Relaxed point defects in Ag2GeCdSe4 (I-4)

Each is one defect in a periodic cell, named by the atoms that it adds and removes. Nearby atoms may have rearranged, and its site needn't be the most stable one. Unless it was free, the lattice is the bulk crystal's, which may come from another functional.

One Se vacancy (Ag16Cd8Ge8Se31), relaxed in r2SCAN+rVV10:
63
Lattice="-12.0588 0 0 0 -12.0588 0 18.0882 18.0882 11.4513" pbc="T T T"
Ge -2.981 -9.062 0.042
Ag -6.144 -6.16 0.003
Ge -9.114 -2.994 0.047
Ge -3.031 -3.039 0.018
Ag -0.168 -6.151 0.05
Ge -9.367 -9.154 0.31
Se -4.412 -4.497 1.3
Se 1.573 -4.444 1.316
Se -4.456 1.61 1.276
Se -7.792 -7.689 1.408
Se -7.787 -1.574 1.43
Se -1.48 -7.94 1.522
Se -1.696 -1.732 1.505
Ag 0.763 2.159 1.966
Cd -2.875 -6.052 2.833
Ag -5.953 -2.964 2.762
Cd 2.81 0.228 2.761
Ag -5.962 3.122 2.795
Ag 0.12 -3.042 2.938
Cd -2.991 0.151 2.898
Cd 2.991 -5.99 2.973
Se -0.996 1.491 4.052
Se 1.182 4.618 4.221
Se -4.641 -1.323 4.347
Se 4.625 1.481 4.286
Se -1.39 -4.579 4.44
Se 4.704 -4.565 4.375
Se 1.483 -1.38 4.402
Se -4.583 4.657 4.378
Ag -2.841 2.868 5.505
Ag 2.889 3.108 5.563
Ge 0.064 0.033 5.673
Ge 5.973 0.047 5.657
Ge -0.026 6.007 5.722
Ge 6.056 6.044 5.702
Ag 2.967 8.92 5.817
Ag 8.966 9.076 5.769
Se 7.449 1.424 6.962
Se 4.606 4.648 6.983
Se 10.614 4.603 7.031
Se 4.615 10.711 7.028
Se 10.64 10.784 7.024
Se 1.42 1.415 7.06
Se 7.431 7.377 7.121
Se 1.289 7.391 7.179
Cd 6.061 3.07 8.54
Cd 12.057 3.04 8.605
Ag 3.102 6.073 8.585
Ag 9.17 6.057 8.638
Cd 6.09 9.146 8.564
Ag 3.04 12.101 8.605
Ag 8.988 12.113 8.626
Cd 11.899 9.094 8.698
Se 13.729 4.436 10.116
Se 7.641 4.493 10.15
Se 4.484 7.678 10.133
Se 13.745 10.43 10.122
Se 4.439 13.709 10.122
Se 7.657 10.466 10.191
Se 10.398 13.727 10.156
Se 10.272 7.718 10.302
Ag 17.856 17.918 11.448
Ag 11.952 18.01 11.411
